Relaxed point defects in TiN6Re10V (P-6m2)

Each is one defect in a periodic cell, named by the atoms that it adds and removes. Nearby atoms may have rearranged, and its site needn't be the most stable one. Unless it was free, the lattice is the bulk crystal's, which may come from another functional.

One N vacancy (N53Re90Ti9V9), relaxed in r2SCAN:
161
Lattice="-8.4494 0 0 4.2247 -7.3174 0 0 0 29.4708" pbc="T T T"
Ti -4.224 -5.692 0.007
Ti -1.409 -5.692 0.007
Ti 1.408 -5.693 0.007
Ti -5.632 -3.251 0.007
Ti -2.816 -3.251 0.011
Ti -0.001 -3.251 0.007
Ti -7.041 -0.813 0.007
Ti -4.224 -0.813 0.011
Ti -1.409 -0.813 0.011
N -2.816 -6.504 1.436
N 0 -6.504 1.445
N 2.816 -6.504 1.445
N -4.225 -4.065 1.445
N -1.408 -4.065 1.445
N -5.633 -1.627 1.445
N 0 -1.627 1.445
N 1.408 -4.065 1.45
N -2.816 -1.626 1.456
Re -4.226 -5.691 2.786
Re -1.407 -5.691 2.786
Re 1.408 -5.689 2.785
Re -5.635 -3.253 2.785
Re -2.816 -3.252 2.797
Re 0.002 -3.253 2.785
Re -7.041 -0.814 2.786
Re -4.225 -0.813 2.797
Re -1.408 -0.813 2.797
Re -2.816 -6.504 4.963
Re -0.003 -6.497 4.958
Re 2.819 -6.497 4.958
Re -4.229 -4.071 4.958
Re -1.404 -4.071 4.958
Re 1.408 -4.065 4.988
Re -5.641 -1.627 4.958
Re -2.816 -1.626 4.978
Re 0.008 -1.627 4.958
Re -4.192 -5.71 7.117
Re -1.441 -5.71 7.117
Re 1.408 -5.694 7.122
Re -5.63 -3.251 7.122
Re -2.816 -3.267 7.124
Re -0.002 -3.251 7.122
Re -7.041 -0.775 7.117
Re -4.237 -0.806 7.124
Re -1.396 -0.806 7.124
N -0.043 -6.493 8.469
N 2.86 -6.493 8.469
N -4.213 -4.108 8.469
N -1.42 -4.108 8.469
N 1.408 -4.065 8.484
N -5.664 -1.594 8.469
N -2.816 -1.626 8.488
N 0.031 -1.594 8.469
Re -4.187 -5.713 9.935
Re -1.446 -5.713 9.935
Re 1.408 -5.699 9.94
Re -2.816 -3.271 9.947
Re -5.626 -3.248 9.94
Re -0.007 -3.248 9.94
Re -7.041 -0.769 9.935
Re -4.241 -0.803 9.947
Re -1.392 -0.803 9.947
Re -2.816 -6.504 12.022
Re -0.004 -6.506 12.013
Re 2.82 -6.506 12.013
Re -4.221 -4.068 12.013
Re -1.412 -4.068 12.013
Re 1.408 -4.065 11.99
Re -5.633 -1.622 12.013
Re -2.816 -1.626 12.003
Re 0 -1.622 12.013
N -4.225 -5.691 13.444
N -1.408 -5.691 13.444
N 1.408 -5.688 13.437
N -5.636 -3.254 13.437
N -2.816 -3.253 13.427
N 0.003 -3.254 13.437
N -7.041 -0.814 13.444
N -4.226 -0.812 13.427
N -1.407 -0.812 13.427
V -2.816 -6.504 14.737
V 0 -6.502 14.732
V 2.816 -6.502 14.732
V -4.227 -4.066 14.732
V -1.406 -4.066 14.732
V 1.408 -4.065 14.729
V -5.635 -1.628 14.732
V -2.816 -1.626 14.726
V 0.002 -1.628 14.732
N -4.226 -5.691 16.028
N -1.407 -5.691 16.028
N 1.408 -5.691 16.024
N -5.633 -3.252 16.024
N -2.816 -3.252 16.021
N 0 -3.252 16.024
N -7.041 -0.814 16.028
N -4.225 -0.813 16.021
N -1.408 -0.813 16.021
Re -2.816 -6.504 17.455
Re 0 -6.505 17.453
Re 2.816 -6.505 17.453
Re -4.225 -4.065 17.453
Re -1.408 -4.065 17.453
Re 1.408 -4.065 17.452
Re -5.632 -1.626 17.453
Re -2.816 -1.626 17.451
Re -0.001 -1.626 17.453
Re -4.225 -5.691 19.524
Re -1.408 -5.691 19.524
Re 1.408 -5.692 19.524
Re -5.633 -3.252 19.524
Re -2.816 -3.252 19.523
Re 0 -3.252 19.524
Re -7.041 -0.814 19.524
Re -4.224 -0.813 19.523
Re -1.409 -0.813 19.523
N -2.816 -6.504 20.991
N 0 -6.504 20.991
N 2.816 -6.504 20.991
N -4.225 -4.065 20.991
N -1.408 -4.065 20.991
N 1.408 -4.065 20.99
N -5.633 -1.626 20.991
N -2.816 -1.626 20.991
N 0 -1.626 20.991
Re -4.225 -5.691 22.363
Re -1.408 -5.691 22.363
Re 1.408 -5.691 22.363
Re -5.633 -3.252 22.363
Re -2.816 -3.252 22.363
Re 0 -3.252 22.363
Re -7.041 -0.813 22.363
Re -4.225 -0.813 22.363
Re -1.408 -0.813 22.363
Re -2.816 -6.504 24.516
Re 0 -6.504 24.515
Re 2.816 -6.504 24.515
Re -4.225 -4.065 24.515
Re -1.408 -4.065 24.515
Re 1.408 -4.065 24.516
Re -5.633 -1.626 24.515
Re -2.816 -1.626 24.516
Re 0 -1.626 24.515
Re -4.225 -5.691 26.696
Re -1.408 -5.691 26.696
Re 1.408 -5.691 26.697
Re -5.633 -3.252 26.697
Re -2.816 -3.252 26.697
Re 0 -3.252 26.697
Re -7.041 -0.813 26.696
Re -4.225 -0.813 26.697
Re -1.408 -0.813 26.697
N -2.816 -6.504 28.036
N 0 -6.505 28.038
N 2.816 -6.505 28.038
N -4.224 -4.065 28.038
N -1.409 -4.065 28.038
N 1.408 -4.065 28.039
N -5.633 -1.626 28.038
N -2.816 -1.626 28.04
N 0 -1.626 28.038
